Relaxed crystal structures

Y3Rh2Sb3 (Cmcm), relaxed in r2SCAN:
{"group": "Cmcm", "cell": {"a": 4.529, "b": 10.843, "c": 14.889}, "sites": [["Y", "8f", 0, 0.4199, 0.1088], ["Y", "4c", 0, 0.1416, 0.25], ["Rh", "8f", 0, 0.7019, 0.1049], ["Sb", "8f", 0, 0.1302, 0.0377], ["Sb", "4c", 0, 0.8502, 0.25]]}

Sc2RhSb (Fm-3m), relaxed in r2SCAN:
{"group": "Fm-3m", "cell": {"a": 6.781}, "sites": [["Sc", "8c", 0.25, 0.25, 0.25], ["Rh", "4a", 0, 0, 0], ["Sb", "4b", 0.5, 0.5, 0.5]]}

Sc2RhSb (Cmcm), relaxed in r2SCAN:
{"group": "Cmcm", "cell": {"a": 3.813, "b": 21.573, "c": 4.146}, "sites": [["Sc", "4c", 0, 0.439, 0.25], ["Sc", "4c", 0, 0.1599, 0.25], ["Rh", "4c", 0, 0.0395, 0.25], ["Sb", "4c", 0, 0.3046, 0.25]]}

La3Rh3Sb4 (I-43d), relaxed in r2SCAN:
{"group": "I-43d", "cell": {"a": 9.959}, "sites": [["La", "12a", 0.375, 0, 0.25], ["Rh", "12b", 0.875, 0, 0.25], ["Sb", "16c", 0.0758, 0.0758, 0.0758]]}

Y2RhSb (Pnma), relaxed in r2SCAN:
{"group": "Pnma", "cell": {"a": 8.108, "b": 4.316, "c": 11.685}, "sites": [["Y", "4c", 0.2764, 0.75, 0.4434], ["Y", "4c", 0.0535, 0.75, 0.6958], ["Rh", "4c", 0.0971, 0.25, 0.5298], ["Sb", "4c", 0.3554, 0.25, 0.6676]]}

La3Rh2Sb3 (R-3m), relaxed in r2SCAN:
{"group": "R-3m", "cell": {"a": 4.521, "c": 37.461}, "sites": [["La", "3a", 0, 0, 0], ["La", "6c", 0, 0, 0.1146], ["Rh", "6c", 0, 0, 0.3884], ["Sb", "6c", 0, 0, 0.2746], ["Sb", "3b", 0, 0, 0.5]]}

Y3Rh2Sb3 (R-3m), relaxed in r2SCAN:
{"group": "R-3m", "cell": {"a": 4.525, "c": 32.064}, "sites": [["Y", "3a", 0, 0, 0], ["Y", "6c", 0, 0, 0.1151], ["Rh", "6c", 0, 0, 0.4049], ["Sb", "6c", 0, 0, 0.2774], ["Sb", "3b", 0, 0, 0.5]]}

Y3Rh2Sb3 (C2/m), relaxed in r2SCAN:
{"group": "C2/m", "cell": {"a": 21.86, "b": 4.471, "c": 7.786, "beta": 95.13}, "sites": [["Y", "4i", 0.2468, 0, 0.6965], ["Y", "4i", 0.079, 0, 0.6967], ["Y", "4i", 0.0784, 0.5, 0.1769], ["Rh", "4i", 0.2059, 0, 0.0479], ["Rh", "4i", 0.1448, 0.5, 0.5446], ["Sb", "4i", 0.1709, 0.5, 0.8853], ["Sb", "4i", 0.1566, 0, 0.3616], ["Sb", "2a", 0, 0, 0], ["Sb", "2d", 0, 0.5, 0.5]]}

Y3Rh2Sb3 (P21/m), relaxed in r2SCAN:
{"group": "P2_1/m", "cell": {"a": 7.809, "b": 4.492, "c": 11.088, "beta": 104.86}, "sites": [["Y", "2e", 0.6971, 0.25, 0.005], ["Y", "2e", 0.8821, 0.25, 0.3401], ["Y", "2e", 0.3362, 0.75, 0.3448], ["Rh", "2e", 0.0934, 0.25, 0.0972], ["Rh", "2e", 0.6486, 0.75, 0.2182], ["Sb", "2e", 0.9572, 0.75, 0.1547], ["Sb", "2e", 0.4541, 0.25, 0.1895], ["Sb", "2e", 0.7387, 0.75, 0.4798]]}

Y3Rh2Sb3 (R3m), relaxed in r2SCAN:
{"group": "R3m", "cell": {"a": 4.512, "c": 32.313}, "sites": [["Y", "3a", 0, 0, 0], ["Y", "3a", 0, 0, 0.1143], ["Y", "3a", 0, 0, 0.885], ["Rh", "3a", 0, 0, 0.4082], ["Rh", "3a", 0, 0, 0.6235], ["Sb", "3a", 0, 0, 0.7191], ["Sb", "3a", 0, 0, 0.2728], ["Sb", "3a", 0, 0, 0.4971]]}

Y3Rh2Sb3 (I4/mmm), relaxed in r2SCAN:
{"group": "I4/mmm", "cell": {"a": 4.393, "c": 20.105}, "sites": [["Y", "2a", 0, 0, 0], ["Y", "4e", 0, 0, 0.3498], ["Rh", "4d", 0, 0.5, 0.25], ["Sb", "2b", 0, 0, 0.5], ["Sb", "4e", 0, 0, 0.1666]]}

YRhSb (P-62m), relaxed in r2SCAN:
{"group": "P-62m", "cell": {"a": 7.438, "c": 3.95}, "sites": [["Y", "3f", 0.6018, 0, 0], ["Sb", "3g", 0.2662, 0, 0.5], ["Rh", "1a", 0, 0, 0], ["Rh", "2d", "1/3", "2/3", 0.5]]}

YRhSb (P63mc), relaxed in r2SCAN:
{"group": "P6_3mc", "cell": {"a": 4.539, "c": 7.252}, "sites": [["Y", "2a", 0, 0, 0], ["Rh", "2b", "1/3", "2/3", 0.3212], ["Sb", "2b", "1/3", "2/3", 0.726]]}
